Relaxed point defects in Co3Sc2Si3O12 (Ia-3d)

Each is one defect in a periodic cell, named by the atoms that it adds and removes. Nearby atoms may have rearranged, and its site needn't be the most stable one. Unless it was free, the lattice is the bulk crystal's, which may come from another functional.

One O vacancy (Co12O47Sc8Si12), relaxed in r2SCAN+U:
79
Lattice="5.9216 5.9216 -5.9216 5.9216 5.9216 5.9216 5.9216 -5.9216 5.9216" pbc="T T T"
O 7.019 3.743 -3.627
Co 7.38 5.856 -3.178
Sc 3.124 3.056 -2.705
Sc 8.888 8.83 -2.633
O 9.217 4.854 -2.34
O 5.5 5.22 -2.038
Co 6.119 2.836 -1.862
O 8.201 2.621 -0.996
O 3.645 3.512 -0.842
O 11.096 4.185 -0.607
O 7.777 6.128 -0.553
O 9.015 8.527 -0.463
Co 9.028 4.43 -0.173
Sc 5.845 5.639 -0.123
Si 8.911 1.572 0.03
Sc 5.946 0.017 0.086
Sc 11.805 5.943 0.081
O 11.261 10.011 0.134
Co 3.152 1.541 0.195
Si 8.685 7.154 0.314
O 1.929 -0.317 0.569
O 5.226 1.857 0.625
O 7.878 0.46 0.665
O 9.934 6.235 0.737
O 6.612 4.099 0.888
O 9.599 2.623 1.076
Si 11.832 8.993 1.301
Co 11.965 2.857 1.627
Si 5.912 2.892 1.683
O 7.8 7.417 1.731
O 11.453 0.673 1.769
O 5.486 -0.62 2.029
O 12.22 5.137 1.994
O 9.356 -1.084 2.141
O 3.295 1.062 2.348
O 10.719 8.374 2.291
O 7.041 2.106 2.612
O 8.689 4.983 2.563
Co 7.507 -0.012 2.812
Si 10.394 0.005 2.827
O 4.91 3.405 2.882
Si 4.374 0.04 3.044
Sc 8.889 2.974 2.981
Si 13.283 5.834 3.044
Si 7.83 6.272 2.999
Sc 14.715 8.856 2.979
Co 10.519 5.615 3.231
O 7.135 -2.138 3.452
O 9.319 1 3.539
O 12.886 2.155 3.522
O 10.806 3.481 3.545
O 6.402 5.917 3.613
O 14.221 4.775 3.832
O 8.765 7.116 4.032
O 12.218 6.553 4.063
O 5.25 0.815 4.171
Si 5.973 -2.8 4.398
Co 6.092 2.775 4.452
Si 11.857 2.819 4.612
O 8.074 3.509 4.806
O 15.875 6.48 5.217
O 10.061 5.337 5.327
O 7.852 -0.374 5.515
O 6.535 -3.813 5.55
O 11.185 1.738 5.655
O 12.447 3.9 5.715
Si 8.837 4.438 5.899
Co 14.943 4.631 5.883
Si 8.869 -1.46 6.184
Co 8.852 1.374 6.164
O 6.628 1.917 6.311
O 9.983 -0.43 6.82
O 9.438 3.318 6.944
O 8.248 -2.542 7.242
Co 11.517 3.104 7.378
O 8.334 1.019 8.274
Co 10.396 0.385 8.771
O 10.866 2.471 9.2
Sc 11.905 0.134 11.57
